Relaxed structures from a DFT study of these cases:
- methoxo(methyl)bis(methylcyclopentadienyl)hafnium adsorbed on a full inhibitor layer of aniline (bound by aniline → C6H6N* + ½ H2; 5.4 per nm²) on bare Cu(111)
- the reaction [C6H6N]* + Hf(MeCp)2Me(OMe) → Me* + [C6H6N]Hf(MeCp)2(OMe) (Hf(MeCp)2Me(OMe) = methoxo(methyl)bis(methylcyclopentadienyl)hafnium) at a full inhibitor layer of aniline (bound by aniline → C6H6N* + ½ H2; 5.4 per nm²) on bare Cu(111)
- methoxo(methyl)bis(methylcyclopentadienyl)hafnium adsorbed on a full inhibitor layer of aniline (bound by aniline → C6H6N* + ½ H2; 5.4 per nm²), less one molecule per cell, on bare Cu(111)
- the reaction [C6H6N]* + Hf(MeCp)2Me(OMe) → Me* + [C6H6N]Hf(MeCp)2(OMe) (Hf(MeCp)2Me(OMe) = methoxo(methyl)bis(methylcyclopentadienyl)hafnium) at a full inhibitor layer of aniline (bound by aniline → C6H6N* + ½ H2; 5.4 per nm²), less one molecule per cell, on bare Cu(111)
- the reaction Hf(MeCp)2Me(OMe) → Hf(MeCp)2(OMe)* + Me* (Hf(MeCp)2Me(OMe) = methoxo(methyl)bis(methylcyclopentadienyl)hafnium) at a full inhibitor layer of aniline (bound by aniline → C6H6N* + ½ H2; 5.4 per nm²), less one molecule per cell, on bare Cu(111)

They can include metastable forms and reference structures, such as a clean host or a free molecule. Learned potentials proposed many of the starting structures, and made any amorphous part.

A slab (C62Cu108H68HfN8O), relaxed in r2SCAN+rVV10 with the first 54 atoms held:
248
Lattice="13.0813 0 0 -6.5407 11.3288 0 0 0 32.5" pbc="T T F"
Cu 2.907 0 6
Cu 7.267 0 6
Cu 11.628 0 6
Cu 0.727 1.259 6
Cu 5.087 1.259 6
Cu 9.448 1.259 6
Cu -1.454 2.518 6
Cu 2.907 2.518 6
Cu 7.267 2.518 6
Cu 0.727 3.776 6
Cu 5.087 3.776 6
Cu 9.448 3.776 6
Cu -1.454 5.035 6
Cu 2.907 5.035 6
Cu 7.267 5.035 6
Cu -3.634 6.294 6
Cu 0.727 6.294 6
Cu 5.087 6.294 6
Cu -1.454 7.553 6
Cu 2.907 7.553 6
Cu 7.267 7.553 6
Cu -3.634 8.811 6
Cu 0.727 8.811 6
Cu 5.087 8.811 6
Cu -5.814 10.07 6
Cu -1.453 10.07 6
Cu 2.907 10.07 6
Cu 1.454 0 8.056
Cu 5.814 0 8.056
Cu 10.174 0 8.056
Cu -0.727 1.259 8.056
Cu 3.634 1.259 8.056
Cu 7.994 1.259 8.056
Cu 1.454 2.518 8.056
Cu 5.814 2.518 8.056
Cu 10.174 2.518 8.056
Cu -0.727 3.776 8.056
Cu 3.634 3.776 8.056
Cu 7.994 3.776 8.056
Cu -2.907 5.035 8.056
Cu 1.454 5.035 8.056
Cu 5.814 5.035 8.056
Cu -0.727 6.294 8.056
Cu 3.634 6.294 8.056
Cu 7.994 6.294 8.056
Cu -2.907 7.553 8.056
Cu 1.454 7.553 8.056
Cu 5.814 7.553 8.056
Cu -5.087 8.811 8.056
Cu -0.727 8.811 8.056
Cu 3.634 8.811 8.056
Cu -2.907 10.07 8.056
Cu 1.454 10.07 8.056
Cu 5.814 10.07 8.056
Cu 8.683 0.003 10.063
Cu 6.528 1.212 10.088
Cu 2.173 1.284 10.139
Cu 10.899 1.256 10.097
Cu 4.347 2.503 10.087
Cu 8.715 2.522 10.084
Cu 10.894 3.747 10.087
Cu 2.184 3.781 10.112
Cu 6.489 3.751 10.094
Cu 0.017 5.045 10.078
Cu 4.326 5.007 10.137
Cu 8.744 4.997 10.131
Cu -2.226 6.278 10.096
Cu 2.192 6.318 10.126
Cu 6.56 6.274 10.089
Cu 0.025 7.545 10.133
Cu 4.368 7.541 10.08
Cu -2.193 8.791 10.07
Cu 2.172 8.799 10.08
Cu -0.04 10.044 10.128
Cu 4.387 10.04 10.065
Cu -4.353 10.055 10.114
Cu -6.517 11.32 10.097
Cu -2.228 11.307 10.124
Cu -0.02 2.476 10.156
Cu 8.719 7.543 10.155
Cu 6.539 8.746 10.169
Cu -1.431 5.039 12.022
Cu -1.443 7.499 12.042
Cu 2.92 10.158 11.977
Cu 11.633 0.007 12.062
Cu 5.085 1.218 12.062
Cu 9.417 1.225 12.081
Cu 7.255 2.448 12.063
Cu 0.717 3.762 12.072
Cu 7.255 4.927 12.054
Cu 5.122 6.25 12.056
Cu 3.027 7.663 12.135
Cu -1.555 10.03 12.146
Cu 7.262 10.014 12.077
Cu 2.827 0.076 12.195
Cu -1.45 2.532 12.226
Cu 2.96 2.613 12.174
Cu 5.114 3.743 12.246
Cu 9.429 3.663 12.232
Cu 2.845 5.165 12.19
Cu 9.435 6.211 12.246
Cu 0.704 6.302 12.247
Cu -3.617 8.785 12.172
Cu 0.789 8.8 12.178
Cu 5.153 8.82 12.238
Cu 0.678 11.312 12.222
Cu 0.693 1.241 12.279
Cu 7.276 7.433 12.3
N 0.542 10.068 13.749
N 3.96 3.322 13.833
N 10.763 3.315 13.837
N 1.884 5.995 13.837
N 3.894 8.597 13.78
N -2.624 9.371 13.832
N 1.833 0.749 13.873
N 8.37 6.742 13.898
H 7.268 4.234 13.951
H -2.328 4.318 14.033
H -1.513 6.875 14.008
H 3.406 9.473 13.979
H -0.37 9.656 13.952
H 3.505 4.196 14.096
H 2.328 6.884 14.063
H 7.182 9.639 14.105
H 5.171 0.902 14.215
H 2.289 1.611 14.166
H -3.06 10.232 14.157
H 11.602 0.787 14.346
H 0.702 3.595 14.263
H -4.301 7.603 14.255
H 5.12 6.241 14.354
H 8.325 0.986 14.542
C 7.591 4.634 14.92
C 4.329 2.717 15.046
C 8.143 5.917 15.011
C -1.69 7.381 14.964
C 4.297 8.121 15.038
C -2.26 8.66 14.991
C -5.611 10.116 15.05
C 1.082 10.34 15.024
C 1.527 0.051 15.05
C 4.936 1.46 15.126
C 10.897 2.689 15.086
C 1.549 5.417 15.068
C 11.371 1.38 15.233
C 0.956 4.156 15.167
C 4.903 6.875 15.217
C 8.206 0.242 15.329
H 0.446 8.454 15.823
H 6.985 2.842 15.911
C 7.413 3.828 16.033
H 3.607 9.887 16.044
H -0.924 5.721 16.073
C -1.357 6.711 16.131
C 0.886 9.415 16.056
C 4.062 3.39 16.248
H 3.588 4.361 16.213
H 10.248 4.43 16.157
H 2.298 7.082 16.211
H 6.78 8.45 16.187
C 4.054 8.909 16.172
C 7.229 9.432 16.229
C 1.863 0.604 16.297
H 2.345 1.572 16.331
C 10.63 3.421 16.251
C 1.839 6.103 16.26
C 8.495 6.36 16.296
C -2.481 9.235 16.251
H -2.935 10.215 16.307
C 5.261 0.908 16.358
C 0.683 3.6 16.405
H -4.156 7.346 16.412
H -0.81 11.266 16.399
C 11.608 0.85 16.491
H 0.236 2.62 16.453
C 5.223 6.431 16.491
C 8.513 0.561 16.643
H 5.687 5.464 16.608
H 5.461 11.176 16.574
H 8.907 1.542 16.863
C 7.765 4.288 17.298
C 8.306 5.562 17.414
C -1.57 7.305 17.37
C 4.369 8.456 17.442
C -2.132 8.574 17.418
C 1.213 9.733 17.363
C 4.995 1.587 17.541
C 4.393 2.839 17.474
C 10.871 2.888 17.506
C 1.561 5.542 17.496
C -5.538 10.004 17.459
C -4.951 11.264 17.479
C 11.374 1.599 17.639
C 0.982 4.282 17.581
C 4.953 7.207 17.613
C 1.745 10.981 17.669
H 1.047 8.994 18.139
H 7.621 3.651 18.164
H -1.309 6.782 18.282
H 4.165 9.095 18.294
H 1.851 0.407 18.42
H 4.173 3.399 18.377
H 10.673 3.492 18.383
H 8.609 5.945 18.381
H 1.812 6.1 18.392
H -2.308 9.054 18.375
H 7.317 9.478 18.378
H 5.26 1.141 18.493
H 0.765 3.825 18.54
H 11.579 1.18 18.618
H 5.216 6.845 18.601
H 1.985 11.247 18.693
H -4.39 7.951 19.292
H -1.132 5.126 19.751
H 0.172 7.535 19.921
H 9.374 4.4 19.993
H -0.266 9.251 20.024
H -3.161 10.189 20.151
C 8.449 7.867 20.342
H 7.463 5.872 20.485
C -0.27 8.302 20.573
C -1.653 4.927 20.678
C 10.067 4.559 20.804
O -1.563 7.962 20.949
C 7.811 6.77 20.973
H -4.471 10.969 21.041
C -3.714 10.18 21.09
C -4.351 8.851 21.325
H 0.884 5.615 21.38
H 0.377 8.411 21.452
Hf -2.881 6.836 21.805
H -3.018 10.436 21.891
C -1.083 5.01 21.967
C 9.792 4.397 22.184
C 0.338 5.344 22.284
C 7.723 7.055 22.35
H 8.843 4.115 22.614
C -4.787 8.333 22.565
H 0.845 4.489 22.737
C -2.105 4.687 22.897
H 0.417 6.177 22.986
H 7.306 6.412 23.111
H -4.698 8.831 23.518
C -2.295 7.464 23.891
H -1.991 4.667 23.97
H -2.303 8.557 23.961
H -1.283 7.134 24.145
H -2.959 7.088 24.677

A slab (C62Cu108H68HfN8O), relaxed in r2SCAN+rVV10 with the first 54 atoms held:
248
Lattice="13.0813 0 0 -6.5407 11.3288 0 0 0 32.5" pbc="T T F"
Cu 2.907 0 6
Cu 7.267 0 6
Cu 11.628 0 6
Cu 0.727 1.259 6
Cu 5.087 1.259 6
Cu 9.448 1.259 6
Cu -1.454 2.518 6
Cu 2.907 2.518 6
Cu 7.267 2.518 6
Cu 0.727 3.776 6
Cu 5.087 3.776 6
Cu 9.448 3.776 6
Cu -1.454 5.035 6
Cu 2.907 5.035 6
Cu 7.267 5.035 6
Cu -3.634 6.294 6
Cu 0.727 6.294 6
Cu 5.087 6.294 6
Cu -1.454 7.553 6
Cu 2.907 7.553 6
Cu 7.267 7.553 6
Cu -3.634 8.811 6
Cu 0.727 8.811 6
Cu 5.087 8.811 6
Cu -5.814 10.07 6
Cu -1.453 10.07 6
Cu 2.907 10.07 6
Cu 1.454 0 8.056
Cu 5.814 0 8.056
Cu 10.174 0 8.056
Cu -0.727 1.259 8.056
Cu 3.634 1.259 8.056
Cu 7.994 1.259 8.056
Cu 1.454 2.518 8.056
Cu 5.814 2.518 8.056
Cu 10.174 2.518 8.056
Cu -0.727 3.776 8.056
Cu 3.634 3.776 8.056
Cu 7.994 3.776 8.056
Cu -2.907 5.035 8.056
Cu 1.454 5.035 8.056
Cu 5.814 5.035 8.056
Cu -0.727 6.294 8.056
Cu 3.634 6.294 8.056
Cu 7.994 6.294 8.056
Cu -2.907 7.553 8.056
Cu 1.454 7.553 8.056
Cu 5.814 7.553 8.056
Cu -5.087 8.811 8.056
Cu -0.727 8.811 8.056
Cu 3.634 8.811 8.056
Cu -2.907 10.07 8.056
Cu 1.454 10.07 8.056
Cu 5.814 10.07 8.056
Cu 8.681 -0.001 10.059
Cu 6.529 1.208 10.082
Cu 2.171 1.281 10.132
Cu 10.896 1.252 10.094
Cu -0.025 2.471 10.148
Cu 4.345 2.5 10.08
Cu 8.715 2.52 10.082
Cu 6.487 3.747 10.09
Cu 10.892 3.744 10.085
Cu 2.182 3.778 10.105
Cu 0.014 5.043 10.073
Cu 4.323 5.003 10.131
Cu 8.743 4.992 10.127
Cu -2.229 6.274 10.09
Cu 2.19 6.316 10.12
Cu 6.559 6.269 10.084
Cu 0.023 7.542 10.128
Cu 4.366 7.539 10.076
Cu 8.718 7.539 10.149
Cu -2.195 8.787 10.065
Cu 2.17 8.797 10.078
Cu -0.041 10.04 10.124
Cu 4.385 10.036 10.063
Cu -4.354 10.051 10.108
Cu -6.521 11.317 10.093
Cu -2.231 11.303 10.116
Cu 6.536 8.74 10.161
Cu 5.083 1.215 12.048
Cu -1.433 5.04 12.019
Cu 5.119 6.248 12.044
Cu -1.445 7.496 12.033
Cu 2.917 10.157 11.977
Cu 11.63 0.005 12.06
Cu 9.413 1.222 12.075
Cu 7.253 2.446 12.058
Cu 0.713 3.759 12.057
Cu 7.253 4.922 12.05
Cu 3.024 7.662 12.131
Cu -1.559 10.028 12.137
Cu 7.258 10.01 12.064
Cu 2.822 0.076 12.186
Cu -1.454 2.53 12.224
Cu 2.959 2.613 12.164
Cu 5.111 3.74 12.237
Cu 9.429 3.661 12.233
Cu 2.84 5.164 12.184
Cu 9.432 6.21 12.238
Cu 0.701 6.301 12.239
Cu -3.619 8.784 12.166
Cu 0.785 8.799 12.177
Cu 5.149 8.816 12.234
Cu 0.674 11.309 12.22
Cu 0.69 1.24 12.267
Cu 7.274 7.43 12.29
N 3.958 3.327 13.824
N 10.757 3.322 13.836
N 1.878 5.998 13.831
N 3.89 8.597 13.777
N -2.628 9.374 13.826
N 0.535 10.069 13.751
N 1.83 0.754 13.862
H 7.272 4.229 13.947
N 8.367 6.742 13.89
H -2.321 4.324 14.034
H -1.509 6.882 14.008
H 3.402 9.472 13.976
H -0.376 9.656 13.953
H 3.504 4.2 14.088
H 2.322 6.887 14.057
H 7.182 9.642 14.097
H 5.17 0.906 14.209
H 2.285 1.617 14.155
H -4.302 7.602 14.248
H -3.064 10.235 14.151
H 11.588 0.79 14.343
H 0.695 3.599 14.257
H 5.117 6.241 14.356
H 8.321 0.986 14.543
C 7.589 4.633 14.915
C 1.521 0.058 15.039
C 4.328 2.722 15.038
C 8.139 5.917 15.004
C -1.693 7.386 14.962
C 4.293 8.122 15.036
C -2.265 8.664 14.987
C -5.617 10.122 15.04
C 1.075 10.342 15.026
C 4.934 1.464 15.119
C 10.889 2.693 15.085
C 1.541 5.421 15.062
C 11.361 1.383 15.23
C 0.948 4.16 15.161
C 4.898 6.876 15.217
C 8.2 0.243 15.33
H 0.436 8.458 15.828
H 6.983 2.843 15.911
C 7.409 3.83 16.03
H 3.598 9.888 16.039
H -0.928 5.73 16.076
C -1.363 6.718 16.132
C 0.877 9.418 16.059
C 4.059 3.396 16.239
H 3.586 4.367 16.202
H 10.246 4.434 16.158
H 2.291 7.086 16.204
H 6.771 8.461 16.182
C 4.046 8.911 16.169
C -2.494 9.239 16.246
C 7.219 9.443 16.222
C 1.855 0.616 16.284
H 2.337 1.583 16.315
C 10.627 3.425 16.252
C 1.832 6.108 16.253
C 8.49 6.364 16.288
H -2.949 10.219 16.299
C 5.257 0.914 16.352
H 0.226 2.625 16.447
C 0.674 3.605 16.399
H -4.164 7.351 16.402
H -0.815 11.271 16.394
C 11.598 0.851 16.487
C 5.22 6.435 16.492
C 8.508 0.563 16.643
H 5.683 5.468 16.611
H 5.448 11.177 16.568
H 8.905 1.543 16.862
C 7.761 4.292 17.294
C 8.303 5.566 17.407
C -1.585 7.311 17.37
C 4.363 8.46 17.44
C -2.149 8.579 17.415
C 1.205 9.737 17.366
C -5.553 10.021 17.45
C 4.988 1.593 17.534
C 4.389 2.845 17.466
C 10.87 2.891 17.506
C 1.552 5.547 17.489
C -4.964 11.28 17.468
C 11.37 1.601 17.637
C 0.973 4.286 17.574
C 4.948 7.212 17.613
C 1.74 10.985 17.67
H 1.04 8.999 18.142
H 7.618 3.658 18.162
H -1.327 6.789 18.282
H 4.156 9.1 18.291
H 1.835 0.428 18.407
H 4.168 3.407 18.368
H 10.676 3.495 18.384
H 8.608 5.952 18.373
H 1.802 6.105 18.386
H -2.334 9.058 18.37
H 7.296 9.499 18.37
H 5.253 1.148 18.486
H 0.755 3.83 18.533
H 11.581 1.179 18.613
H 5.211 6.852 18.602
H 1.982 11.251 18.693
H -4.441 7.969 19.248
H -1.136 5.172 19.816
H 9.368 4.431 19.979
H 0.118 7.557 19.983
H -0.36 9.263 19.964
H -3.185 10.207 20.19
C 8.373 7.887 20.292
H 7.416 5.877 20.418
C -0.36 8.351 20.573
C -1.685 4.975 20.727
C 10.033 4.6 20.811
C 7.737 6.782 20.911
O -1.657 8.007 20.936
H -4.617 10.976 20.88
C -3.848 10.217 21.056
C -4.466 8.877 21.278
H 0.814 5.728 21.515
H 0.259 8.532 21.46
Hf -2.977 6.883 21.792
H -3.262 10.533 21.921
C -1.16 5.075 22.033
C 9.714 4.449 22.184
C 7.611 7.069 22.285
C 0.249 5.417 22.394
C 8.157 8.357 22.51
H 8.752 4.166 22.584
H 0.758 4.552 22.827
C -2.21 4.755 22.932
H 7.187 6.421 23.038
H 0.301 6.223 23.129
H -4.866 8.859 23.462
C -2.433 7.555 23.875
H -2.448 8.649 23.92
H -2.131 4.748 24.008
H -1.423 7.237 24.152
H -3.108 7.193 24.658

A slab (C62Cu108H68HfN8O), relaxed in r2SCAN+rVV10 with the first 54 atoms held:
248
Lattice="13.0813 0 0 -6.5407 11.3288 0 0 0 32.5" pbc="T T F"
Cu 2.907 0 6
Cu 7.267 0 6
Cu 11.628 0 6
Cu 0.727 1.259 6
Cu 5.087 1.259 6
Cu 9.448 1.259 6
Cu -1.454 2.518 6
Cu 2.907 2.518 6
Cu 7.267 2.518 6
Cu 0.727 3.776 6
Cu 5.087 3.776 6
Cu 9.448 3.776 6
Cu -1.454 5.035 6
Cu 2.907 5.035 6
Cu 7.267 5.035 6
Cu -3.634 6.294 6
Cu 0.727 6.294 6
Cu 5.087 6.294 6
Cu -1.454 7.553 6
Cu 2.907 7.553 6
Cu 7.267 7.553 6
Cu -3.634 8.811 6
Cu 0.727 8.811 6
Cu 5.087 8.811 6
Cu -5.814 10.07 6
Cu -1.453 10.07 6
Cu 2.907 10.07 6
Cu 1.454 0 8.056
Cu 5.814 0 8.056
Cu 10.174 0 8.056
Cu -0.727 1.259 8.056
Cu 3.634 1.259 8.056
Cu 7.994 1.259 8.056
Cu 1.454 2.518 8.056
Cu 5.814 2.518 8.056
Cu 10.174 2.518 8.056
Cu -0.727 3.776 8.056
Cu 3.634 3.776 8.056
Cu 7.994 3.776 8.056
Cu -2.907 5.035 8.056
Cu 1.454 5.035 8.056
Cu 5.814 5.035 8.056
Cu -0.727 6.294 8.056
Cu 3.634 6.294 8.056
Cu 7.994 6.294 8.056
Cu -2.907 7.553 8.056
Cu 1.454 7.553 8.056
Cu 5.814 7.553 8.056
Cu -5.087 8.811 8.056
Cu -0.727 8.811 8.056
Cu 3.634 8.811 8.056
Cu -2.907 10.07 8.056
Cu 1.454 10.07 8.056
Cu 5.814 10.07 8.056
Cu 8.684 0.006 10.058
Cu 6.534 1.217 10.085
Cu 2.176 1.283 10.137
Cu 10.905 1.269 10.091
Cu -0.014 2.48 10.135
Cu 4.343 2.504 10.083
Cu 8.731 2.536 10.09
Cu 6.487 3.749 10.09
Cu -2.169 3.776 10.119
Cu 2.171 3.788 10.107
Cu -0.03 5.044 10.125
Cu 4.321 5.006 10.136
Cu 8.751 5 10.124
Cu -2.212 6.24 10.143
Cu 2.18 6.317 10.122
Cu 6.558 6.273 10.084
Cu 0.014 7.531 10.126
Cu 4.364 7.539 10.077
Cu 8.726 7.535 10.144
Cu -2.191 8.78 10.065
Cu 2.174 8.801 10.072
Cu -0.039 10.045 10.12
Cu 4.39 10.04 10.061
Cu -4.353 10.054 10.106
Cu -6.516 11.323 10.092
Cu -2.227 11.304 10.12
Cu 6.537 8.741 10.168
Cu 7.265 4.926 12.04
Cu 5.12 6.247 12.05
Cu -1.449 7.487 12.022
Cu 2.919 10.162 11.969
Cu 11.633 0.008 12.054
Cu 5.092 1.223 12.05
Cu 9.426 1.232 12.072
Cu 7.273 2.451 12.064
Cu 0.724 3.746 12.051
Cu 3.034 7.657 12.132
Cu -3.621 8.788 12.146
Cu 0.789 8.788 12.145
Cu -1.552 10.035 12.138
Cu 7.258 10.018 12.065
Cu 2.828 0.078 12.187
Cu -1.435 2.532 12.174
Cu 2.967 2.614 12.168
Cu 5.119 3.744 12.241
Cu 9.468 3.687 12.232
Cu 2.828 5.171 12.18
Cu 9.405 6.233 12.212
Cu 0.678 6.278 12.201
Cu 5.146 8.824 12.245
Cu 0.677 11.305 12.215
Cu 0.706 1.238 12.281
Cu 7.261 7.446 12.294
N 3.958 3.321 13.841
N 10.989 3.471 13.773
N 3.857 8.599 13.794
N -2.647 9.375 13.813
N 0.557 10.052 13.753
N 1.84 0.737 13.911
H 7.274 4.29 13.93
H -2.028 4.484 13.864
N 1.781 6.03 13.864
N 8.385 6.779 13.9
H -0.319 9.565 13.946
H -1.582 6.858 13.973
H 3.376 9.484 13.971
H 3.519 4.203 14.098
H 2.183 6.945 14.068
H 7.09 9.686 14.122
H -3.075 10.239 14.138
H 5.145 0.889 14.233
H 2.321 1.588 14.195
H -4.291 7.644 14.249
H 11.862 1.02 14.332
H 0.735 3.584 14.267
H 5.07 6.255 14.398
H 8.288 1.005 14.501
C 7.572 4.688 14.906
C -1.697 7.389 14.926
C 4.336 2.726 15.048
C 11.012 2.874 15.022
C 8.139 5.966 15.007
C -2.259 8.675 14.955
C 1.073 10.358 15.02
C 1.541 0.032 15.078
C 4.933 1.462 15.138
C 1.531 5.423 15.074
C 4.256 8.147 15.054
C -5.652 10.121 15.069
C 11.504 1.568 15.203
C 1.011 4.132 15.17
C 8.179 0.276 15.302
C 4.854 6.899 15.254
H 6.917 2.904 15.875
H 0.453 8.491 15.865
C 7.354 3.884 16.011
H -0.835 5.782 16.022
H 3.598 9.94 16.039
H 10.057 4.504 16.07
C -1.288 6.766 16.093
C 0.884 9.46 16.079
C 4.1 3.414 16.25
C 10.563 3.554 16.186
H 3.652 4.396 16.205
H 2.227 7.113 16.234
H 6.723 8.447 16.178
C 4.028 8.956 16.18
C -2.439 9.264 16.217
C 7.201 9.414 16.236
C 1.938 0.529 16.335
C 1.841 6.103 16.286
C 8.482 6.398 16.303
H -2.903 10.238 16.269
C 5.276 0.929 16.373
H 2.497 1.454 16.381
H 0.624 2.452 16.426
C 0.879 3.503 16.407
H -4.149 7.374 16.431
H -0.803 11.283 16.417
C 11.62 0.996 16.46
C 5.174 6.472 16.533
H 12.057 0.009 16.55
C 8.459 0.631 16.609
H 5.639 5.508 16.662
H 8.8 1.634 16.803
C 7.675 4.34 17.285
C -1.422 7.391 17.328
C 8.246 5.6 17.413
C -2.02 8.644 17.377
C 1.194 9.812 17.381
C 4.448 2.879 17.478
C 10.579 2.925 17.452
C 1.702 5.501 17.509
C 4.334 8.515 17.456
C -5.508 9.934 17.473
C -4.873 11.169 17.509
C 5.04 1.624 17.553
C 11.183 1.661 17.599
Cu -0.815 4.034 17.567
C 1.229 4.172 17.609
C 4.905 7.262 17.646
C 1.706 11.075 17.66
H 7.481 3.719 18.15
H -1.041 6.92 18.224
H 1.026 9.093 18.176
H 10.006 3.365 18.264
H -2.15 9.161 18.324
H 4.133 9.169 18.299
H 4.262 3.462 18.375
H 1.994 6.044 18.401
H 8.524 5.966 18.394
H 7.379 9.371 18.38
H 1.998 0.266 18.452
H 5.324 1.189 18.505
H 1.375 3.604 18.523
H 11.219 1.176 18.567
H 5.16 6.906 18.639
H 8.468 0.042 18.68
H -1.877 5.223 19.025
H -3.374 7.274 19.438
H 8.171 2.408 19.837
H -1.108 3.748 19.75
C -1.303 4.821 19.873
H -0.354 5.352 19.96
H 7.207 6.075 20.098
C -3.321 7.226 20.516
H 6.963 3.463 20.585
C 7.967 3.04 20.71
O 8.92 4.05 20.815
H 6.74 7.601 20.84
H 12.039 1.484 20.934
H 10.283 1.625 20.861
H -1.183 7.736 20.896
C 7.275 6.663 21.013
C -2.155 7.477 21.289
C 8.693 6.936 21.389
C 11.136 1.568 21.54
H 7.961 2.396 21.599
Hf -2.715 5.024 21.646
H 6.754 6.123 21.805
H 0.133 3.591 21.974
H 11.036 0.643 22.113
C 11.214 2.753 22.446
C -0.779 3.653 22.548
C -2.496 7.333 22.645
C -3.865 6.957 22.709
C 10.226 3.195 23.36
H 9.262 2.733 23.517
C -1.086 4.637 23.513
H -1.835 7.461 23.488
H 8.644 6.783 23.609
H -0.445 5.449 23.816
C -2.38 4.355 24.016
H 10.177 4.916 24.774
